Relaxed structures: P42/mnm FeF2(101) on P-31m BaSb2O6(11-20)

2 cells of FeF2(101) on 1 of BaSb2O6(11-20), with [10-1] along [0001]; the film is strained by +1.1% and −0.4% in the plane and −0.3% along its normal. The learned potential PET-MAD placed the film on the substrate, for up to three pairs of terminations. DFT then relaxed up to 6 Å on each side of the interface, with the rest of the substrate held and the rest of the film rigid, and the same atoms of each slab alone.

The interface (7 Ba, 72 F, 36 Fe, 42 O and 14 Sb atoms), relaxed in r2SCAN+rVV10:
171
Lattice="5.7583 0 0 0 9.2031 0 0 0 56" pbc="T T F"
O 3.975 1.765 6.962
O 3.968 7.436 6.958
O 4.524 4.601 7.778
Ba 5.619 9.2 7.987
Sb 3.295 3.063 8.088
Sb 3.294 6.137 8.087
O 2.006 4.6 8.159
O 1.864 1.932 9.025
O 1.864 7.271 9.025
O 4.148 2.797 9.835
O 4.148 6.406 9.832
O 3.994 0 10.08
Ba 0.183 4.601 10.506
Sb 2.878 1.539 10.717
Sb 2.878 7.663 10.716
O 1.72 -0.001 11.254
O 1.754 2.828 11.74
O 1.754 6.376 11.74
O 4 1.768 12.36
O 4 7.435 12.36
O 4 4.602 12.766
Ba 0 0 13.381
Sb 2.879 3.068 13.381
Sb 2.879 6.135 13.381
O 1.758 4.602 13.996
O 1.758 1.768 14.402
O 1.758 7.435 14.402
O 4 2.833 15.017
O 4 6.37 15.017
O 4 0 15.423
Sb 2.879 1.534 16.038
Ba 0 4.602 16.038
Sb 2.879 7.669 16.038
O 1.758 0 16.652
O 1.758 2.833 17.059
O 1.758 6.37 17.059
O 4 1.768 17.673
O 4 7.435 17.673
O 4 4.602 18.08
Ba 0 0 18.694
Sb 2.879 3.068 18.694
Sb 2.879 6.135 18.694
O 1.758 4.602 19.309
O 1.731 1.805 19.738
O 1.737 7.394 19.78
O 3.992 2.864 20.33
O 3.996 6.381 20.335
O 3.966 0.043 20.694
Ba 0.064 4.652 21.295
Sb 2.863 1.58 21.358
Sb 2.912 7.708 21.369
O 1.786 0.027 22.014
O 1.778 2.89 22.426
O 1.845 6.468 22.569
O 4.01 1.782 22.948
O 4.191 7.472 22.927
O 4.12 4.542 23.299
Ba 0.026 0.301 24.044
Sb 3.196 6.107 23.975
Sb 2.941 3.046 24.065
O 2.141 4.679 24.89
O 1.908 1.833 25.086
F 4.534 2.779 25.297
O 3.461 6.811 25.729
F 3.809 0.268 26.347
F 0.766 8.844 26.361
F 0.196 5.061 26.469
Fe 2.095 1.174 26.917
Fe 1.962 5.92 26.877
Fe 4.743 7.913 27.042
Fe 4.938 3.616 27.149
F 0.482 2.184 27.774
F 3.277 2.746 27.767
F 0.398 6.951 28.022
F 3.164 7.059 28.113
F 1.824 4.905 28.8
F 1.983 0.425 28.886
F 4.785 9.142 28.923
F 4.787 4.532 29.031
Fe 0.197 1.308 29.679
Fe 3.025 3.619 29.712
Fe 0.222 5.932 29.762
Fe 3.084 8.243 29.771
F 4.205 2.235 30.522
F 1.326 2.7 30.533
F 4.286 6.895 30.606
F 1.408 7.286 30.586
F 0.022 0.445 31.626
F 2.874 4.527 31.646
F 0.022 5.047 31.626
F 2.874 9.128 31.646
Fe 4.032 1.339 32.433
Fe 1.153 3.639 32.432
Fe 4.032 5.941 32.433
Fe 1.153 8.241 32.432
F 2.284 2.235 33.242
F 5.188 2.756 33.218
F 2.284 6.836 33.242
F 5.188 7.357 33.218
F 3.811 0.445 34.318
F 0.904 4.527 34.338
F 3.811 5.047 34.318
F 0.904 9.128 34.338
Fe 2.061 1.339 35.125
Fe 4.941 3.639 35.124
Fe 2.061 5.941 35.125
Fe 4.941 8.241 35.124
F 0.314 2.235 35.934
F 3.218 2.756 35.911
F 0.314 6.836 35.934
F 3.218 7.357 35.911
F 1.84 0.445 37.01
F 4.692 4.527 37.03
F 1.84 5.047 37.01
F 4.692 9.128 37.03
Fe 0.091 1.339 37.818
Fe 2.971 3.639 37.816
Fe 0.091 5.941 37.818
Fe 2.971 8.241 37.816
F 4.102 2.235 38.626
F 1.248 2.756 38.603
F 4.102 6.836 38.626
F 1.248 7.357 38.603
F 5.629 0.445 39.702
F 2.722 4.527 39.722
F 5.629 5.047 39.702
F 2.722 9.128 39.722
Fe 3.879 1.339 40.51
Fe 1.001 3.639 40.508
Fe 3.879 5.941 40.51
Fe 1.001 8.241 40.508
F 2.132 2.235 41.318
F 5.036 2.756 41.295
F 2.132 6.836 41.318
F 5.036 7.357 41.295
F 3.658 0.445 42.395
F 0.752 4.527 42.414
F 3.658 5.047 42.395
F 0.752 9.128 42.414
Fe 1.909 1.339 43.202
Fe 4.789 3.639 43.2
Fe 1.909 5.941 43.202
Fe 4.789 8.241 43.2
F 0.162 2.235 44.011
F 3.066 2.756 43.987
F 0.162 6.836 44.011
F 3.066 7.357 43.987
F 1.792 0.448 45.022
F 4.666 4.543 45.028
F 1.792 5.05 45.022
F 4.666 9.145 45.028
Fe 0.132 1.298 45.824
Fe 3.014 3.684 45.818
Fe 0.132 5.9 45.824
Fe 3.014 8.285 45.818
F 4.227 2.251 46.515
F 1.352 2.734 46.513
F 4.227 6.853 46.515
F 1.352 7.336 46.513
F 0.007 0.41 47.677
F 2.884 4.572 47.676
F 0.007 5.012 47.677
F 2.884 9.173 47.676
Fe 4.039 1.494 48.354
Fe 1.16 3.485 48.356
Fe 4.039 6.095 48.354
Fe 1.16 8.086 48.356
F 2.467 2.293 49.146
F 5.344 2.689 49.144
F 2.467 6.895 49.146
F 5.344 7.291 49.144

The strained slab of P42/mnm FeF2(101) alone (72 F and 36 Fe atoms), relaxed in r2SCAN+rVV10:
108
Lattice="5.7583 0 0 0 9.2031 0 0 0 35.84" pbc="T T F"
F 1.042 0.048 6.419
F 3.922 0.43 6.416
F 1.044 4.646 6.418
F 3.921 5.028 6.417
Fe 2.289 1.266 7.201
Fe 5.167 3.811 7.202
Fe 2.288 5.867 7.202
Fe 5.166 8.414 7.202
F 0.504 2.331 7.926
F 3.384 2.745 7.93
F 0.505 6.936 7.928
F 3.385 7.344 7.932
F 2.043 0.475 9.104
F 4.918 4.601 9.106
F 2.044 5.077 9.105
F 4.919 9.202 9.107
Fe 0.333 1.417 9.837
Fe 3.211 3.66 9.842
Fe 0.333 6.018 9.837
Fe 3.21 8.261 9.842
F 4.379 2.291 10.649
F 1.506 2.779 10.644
F 4.379 6.893 10.649
F 1.505 7.38 10.644
F 0.278 0.495 11.73
F 3.129 4.577 11.75
F 0.278 5.097 11.73
F 3.129 9.178 11.75
Fe 4.287 1.389 12.537
Fe 1.408 3.69 12.536
Fe 4.287 5.991 12.537
Fe 1.408 8.291 12.536
F 2.539 2.285 13.346
F 5.444 2.806 13.322
F 2.539 6.886 13.346
F 5.444 7.408 13.322
F 4.066 0.495 14.422
F 1.159 4.577 14.442
F 4.066 5.097 14.422
F 1.159 9.178 14.442
Fe 2.317 1.389 15.229
Fe 5.196 3.69 15.228
Fe 2.317 5.991 15.229
Fe 5.196 8.291 15.228
F 0.569 2.285 16.038
F 3.474 2.806 16.015
F 0.569 6.886 16.038
F 3.474 7.408 16.015
F 2.096 0.495 17.114
F 4.947 4.577 17.134
F 2.096 5.097 17.114
F 4.947 9.178 17.134
Fe 0.347 1.389 17.922
Fe 3.226 3.69 17.92
Fe 0.347 5.991 17.922
Fe 3.226 8.291 17.92
F 4.357 2.285 18.73
F 1.504 2.806 18.707
F 4.357 6.886 18.73
F 1.504 7.408 18.707
F 0.126 0.495 19.806
F 2.977 4.577 19.826
F 0.126 5.097 19.806
F 2.977 9.178 19.826
Fe 4.135 1.389 20.614
Fe 1.256 3.69 20.612
Fe 4.135 5.991 20.614
Fe 1.256 8.291 20.612
F 2.387 2.285 21.422
F 5.292 2.806 21.399
F 2.387 6.886 21.422
F 5.292 7.408 21.399
F 3.914 0.495 22.499
F 1.007 4.577 22.518
F 3.914 5.097 22.499
F 1.007 9.178 22.518
Fe 2.165 1.389 23.306
Fe 5.044 3.69 23.305
Fe 2.165 5.991 23.306
Fe 5.044 8.291 23.305
F 0.417 2.285 24.115
F 3.322 2.806 24.091
F 0.417 6.886 24.115
F 3.322 7.408 24.091
F 2.048 0.498 25.126
F 4.921 4.593 25.132
F 2.048 5.1 25.126
F 4.921 9.195 25.132
Fe 0.388 1.349 25.928
Fe 3.269 3.734 25.922
Fe 0.388 5.95 25.928
Fe 3.269 8.335 25.922
F 4.482 2.301 26.619
F 1.607 2.784 26.617
F 4.482 6.903 26.619
F 1.607 7.386 26.617
F 3.14 0.02 27.78
F 0.262 0.46 27.781
F 3.14 4.622 27.78
F 0.262 5.062 27.781
Fe 4.295 1.544 28.459
Fe 1.415 3.535 28.46
Fe 4.295 6.145 28.459
Fe 1.415 8.136 28.46
F 2.722 2.343 29.25
F 5.6 2.739 29.248
F 2.722 6.945 29.25
F 5.6 7.341 29.248
